Relaxed surfaces of HfZrSb2Rh2 (P-4m2)

Miller indices refer to the conventional cell with roughly a = 4.4 Å, c = 6.3 Å. A slab's termination, or an adsorbate's site, needn't be the most stable one. Unless it was free, the lattice is the bulk crystal's, which may come from another functional.

A (100) slab (4 Hf, 8 Rh, 8 Sb and 4 Zr atoms), relaxed in r2SCAN with the first 12 atoms held:
24
Lattice="4.4407 0 0 0 6.2828 0 0 0 30.5426" pbc="T T F"
Hf 0 0 11.941
Rh 2.22 1.559 11.941
Sb 0 3.141 11.941
Sb 2.22 0 14.161
Zr 2.22 3.141 14.161
Rh 0 4.724 14.161
Hf 0 0 16.381
Rh 2.22 1.559 16.381
Sb 0 3.141 16.381
Sb 2.22 0 18.602
Zr 2.22 3.141 18.602
Rh 0 4.724 18.602
Sb 0 3.28 7.313
Hf 0 0.047 7.642
Rh 2.22 1.539 7.646
Zr 2.22 3.112 9.654
Rh 0 4.768 9.734
Sb 2.22 6.255 9.757
Rh 2.22 1.602 20.815
Sb 0 3.11 20.789
Hf 0 6.262 20.873
Zr 2.22 3.191 22.927
Rh 0 4.701 22.868
Sb 2.22 0.119 23.211

A (112) slab (5 Hf, 10 Rh, 10 Sb and 5 Zr atoms), relaxed in r2SCAN:
30
Lattice="6.2802 0 0 0 8.8834 0 0 0 23.8995" pbc="T T F"
Sb 6.181 2.233 7.337
Sb 6.161 6.655 7.323
Zr 3.117 2.226 7.617
Rh 1.607 4.455 7.673
Hf 3.108 6.662 7.658
Rh 1.615 8.875 7.667
Zr 0.05 0.001 9.668
Rh 4.683 2.232 9.738
Hf 0.042 4.445 9.676
Rh 4.684 6.657 9.734
Sb 3.194 0.008 9.763
Sb 3.188 4.439 9.762
Sb 0.012 2.224 11.95
Hf 3.144 2.224 11.95
Rh 1.599 4.434 11.941
Sb 0.021 6.665 11.95
Zr 3.146 6.665 11.95
Rh 1.599 0.014 11.958
Sb 3.188 0.008 14.137
Sb 3.194 4.439 14.137
Hf 0.042 0.002 14.223
Rh 4.683 2.216 14.162
Zr 0.05 4.446 14.231
Rh 4.684 6.674 14.165
Rh 1.615 4.456 16.233
Hf 3.108 6.668 16.242
Rh 1.607 8.875 16.226
Zr 3.117 2.222 16.283
Sb 6.181 2.214 16.562
Sb 6.161 6.675 16.576

A (001) slab (4 Hf, 8 Rh, 8 Sb and 4 Zr atoms), relaxed in r2SCAN with the first 10 atoms held:
24
Lattice="6.2802 0 0 0 6.2802 0 0 0 27.5657" pbc="T T F"
Sb 0 0 12.201
Zr 3.14 0 12.201
Zr 0 3.14 12.201
Sb 3.14 3.14 12.201
Rh 4.71 1.57 13.783
Rh 1.57 4.71 13.783
Hf 0 0 15.342
Sb 3.14 0 15.342
Sb 0 3.14 15.342
Hf 3.14 3.14 15.342
Rh 4.71 1.57 7.835
Sb 0.126 3.266 8.925
Sb 3.014 6.154 8.925
Hf 6.229 0.051 9.149
Hf 3.191 3.089 9.149
Rh 1.57 1.57 10.657
Rh 4.71 4.71 10.657
Rh 1.57 1.57 16.864
Rh 4.71 4.71 16.864
Zr 0.035 3.175 18.421
Zr 3.105 6.245 18.421
Sb 6.169 0.111 18.574
Sb 3.251 3.029 18.574
Rh 1.57 4.71 19.708

A (110) slab (5 Hf, 10 Rh, 10 Sb and 5 Zr atoms), relaxed in r2SCAN:
30
Lattice="6.2802 0 0 0 6.2828 0 0 0 30.7004" pbc="T T F"
Rh 1.579 1.556 7.844
Sb 3.261 3.257 8.945
Sb 6.16 6.158 8.953
Zr 0.046 3.093 9.129
Hf 3.094 0.044 9.173
Rh 4.709 1.558 10.677
Rh 1.571 4.726 10.677
Sb 3.14 0 12.237
Hf 6.28 0 12.187
Zr 3.139 3.141 12.185
Sb 6.279 3.142 12.223
Rh 1.568 1.56 13.778
Rh 4.71 4.722 13.774
Hf 3.138 0 15.35
Sb 6.278 0 15.35
Sb 3.14 3.141 15.35
Zr 6.28 3.141 15.35
Rh 4.71 1.561 16.927
Rh 1.568 4.723 16.922
Sb 3.14 0 18.463
Hf 6.28 0 18.513
Zr 3.139 3.142 18.516
Sb 6.279 3.141 18.478
Rh 1.571 1.556 20.023
Rh 4.709 4.725 20.023
Hf 3.094 6.239 21.527
Zr 0.046 3.189 21.572
Sb 6.16 0.125 21.748
Sb 3.261 3.025 21.756
Rh 1.579 4.727 22.856

A (101) slab (4 Hf, 8 Rh, 8 Sb and 4 Zr atoms), relaxed in r2SCAN with the first 12 atoms held:
24
Lattice="4.4407 0 0 0 7.6938 0 0 0 27.6923" pbc="T T F"
Hf 0 2.568 11.126
Zr 2.22 6.414 11.126
Rh 0 0.013 12.04
Rh 2.22 3.841 12.026
Sb 2.22 1.286 12.94
Sb 0 5.133 12.94
Hf 0 0.004 14.753
Zr 2.22 3.851 14.753
Rh 2.22 1.278 15.653
Rh 0 5.143 15.666
Sb 0 2.57 16.566
Sb 2.22 6.417 16.566
Zr 2.22 1.287 7.574
Hf 0 5.129 7.61
Rh 0 2.575 8.407
Rh 2.22 6.405 8.393
Sb 0 0.008 9.297
Sb 2.22 3.844 9.311
Zr 2.22 1.289 18.397
Hf 0 5.134 18.395
Rh 0 2.58 19.243
Rh 2.22 6.407 19.243
Sb 2.22 3.857 20.01
Sb 0 7.693 20.014

A (113) slab (12 Hf, 24 Rh, 24 Sb and 12 Zr atoms), relaxed in r2SCAN:
72
Lattice="6.2802 0 0 0 22.6464 0 0 0 25.4539" pbc="T T F"
Sb 2.975 21.779 7.442
Zr 6.142 21.695 7.761
Rh 1.471 12.863 8.105
Sb 6.011 14.906 8.098
Rh 4.738 1.257 8.157
Sb 3.039 3.5 8.234
Hf 6.265 3.433 8.562
Hf 2.992 14.752 8.554
Rh 1.568 16.995 8.899
Rh 4.804 5.581 8.995
Sb 3.125 7.842 9.094
Sb 6.227 19.156 9.154
Zr 3.134 19.263 9.227
Zr 0.067 7.783 9.355
Rh 4.862 9.93 9.799
Rh 1.514 21.35 9.776
Sb 3.209 12.06 9.955
Hf 3.162 0.885 10.125
Hf 0.054 12.279 10.109
Sb 0.026 0.869 10.226
Rh 4.666 14.381 10.542
Rh 1.554 3.02 10.6
Zr 0.025 16.54 10.875
Zr 3.233 5.214 10.964
Sb 3.171 16.605 10.959
Sb 0.098 5.228 11.072
Rh 4.682 18.769 11.396
Rh 1.622 7.395 11.454
Hf 3.256 9.559 11.774
Sb 0.133 9.601 11.863
Sb 3.131 20.937 11.902
Hf 6.261 20.886 11.899
Rh 1.643 11.774 12.238
Rh 4.723 0.417 12.337
Zr 3.153 13.928 12.644
Sb 0.029 13.944 12.694
Zr 0.013 2.629 12.81
Sb 3.169 2.613 12.76
Rh 1.583 16.14 13.117
Rh 4.783 4.783 13.216
Sb 3.273 6.955 13.591
Hf 3.12 18.318 13.555
Sb 6.271 18.266 13.552
Hf 0.115 6.998 13.68
Rh 4.762 9.162 14
Rh 1.541 20.435 14.058
Sb 3.238 11.329 14.382
Zr 0.093 11.343 14.49
Sb 0.031 22.598 14.495
Zr 3.165 0.016 14.579
Rh 1.526 2.176 14.912
Rh 4.694 13.537 14.854
Sb 3.166 15.688 15.228
Hf 3.195 4.277 15.345
Hf 0.022 15.672 15.329
Sb 0.069 4.497 15.499
Rh 1.722 6.627 15.655
Rh 4.654 17.853 15.678
Zr 3.207 8.774 16.099
Zr 6.274 19.941 16.227
Sb 3.086 20.047 16.3
Sb 6.265 8.715 16.36
Rh 1.664 10.976 16.459
Rh 4.709 22.209 16.555
Hf 6.132 1.805 16.9
Hf 3.125 13.123 16.892
Sb 6.179 13.057 17.22
Rh 4.611 3.694 17.349
Rh 1.598 15.299 17.297
Sb 2.871 1.651 17.356
Zr 3.002 17.509 17.693
Sb 6.115 17.425 18.012

A (111) slab (5 Hf, 10 Rh, 10 Sb and 5 Zr atoms), relaxed in r2SCAN with the first 12 atoms held:
30
Lattice="6.2802 0 0 3.1401 7.0238 0 0 0 28.347" pbc="T T F"
Hf 3.14 4.216 11.713
Sb 6.28 4.216 11.713
Rh 1.57 2.12 12.421
Zr 3.14 0.002 13.118
Sb 6.28 0.002 13.118
Rh 4.71 4.909 13.815
Sb 3.14 2.812 14.522
Hf 6.28 2.812 14.522
Rh 4.71 0.716 15.229
Zr 3.14 5.622 15.926
Sb 6.28 5.622 15.926
Rh 1.57 3.505 16.624
Sb 6.183 2.857 7.41
Zr 3.046 2.933 7.696
Rh 1.657 0.755 8.326
Sb 3.123 5.663 8.801
Hf 6.305 5.553 8.912
Rh 4.661 3.533 9.662
Sb 3.179 1.383 10.341
Zr 6.313 1.405 10.265
Rh 7.841 6.303 10.988
Sb 6.305 1.443 17.307
Hf 3.156 1.383 17.38
Rh 4.652 6.321 17.988
Zr 6.279 4.279 18.727
Sb 3.144 4.132 18.809
Rh 4.706 2.008 19.312
Hf 9.294 6.93 19.95
Sb 2.894 0.114 20.332
Rh 7.746 5.096 20.629

A (201) slab (5 Hf, 10 Rh, 10 Sb and 5 Zr atoms), relaxed in r2SCAN with the first 10 atoms held:
30
Lattice="4.4407 0 0 0 13.3273 0 0 0 25.4674" pbc="T T F"
Rh 2.22 5.914 11.16
Zr 2.22 0.742 11.687
Sb 0 7.406 11.687
Rh 0 2.234 12.214
Sb 2.22 3.704 12.734
Hf 0 10.368 12.734
Rh 2.22 11.838 13.253
Sb 0 0.003 13.78
Zr 2.22 6.666 13.78
Rh 0 8.158 14.308
Zr 2.22 2.267 7.703
Rh 0 3.606 8.206
Sb 2.22 5.296 8.415
Hf 0 11.837 8.646
Rh 2.22 13.302 9.068
Sb 0 1.415 9.631
Zr 2.22 8.102 9.583
Rh 0 9.622 10.115
Hf 0 4.443 10.629
Sb 2.22 11.069 10.633
Sb 2.22 9.596 14.763
Hf 0 3.02 14.864
Rh 2.22 4.411 15.324
Zr 2.22 12.525 15.911
Sb 0 5.946 15.998
Rh 0 0.705 16.359
Sb 2.22 2.146 16.727
Hf 0 8.802 16.791
Rh 2.22 10.272 17.281
Sb 0 11.677 17.852
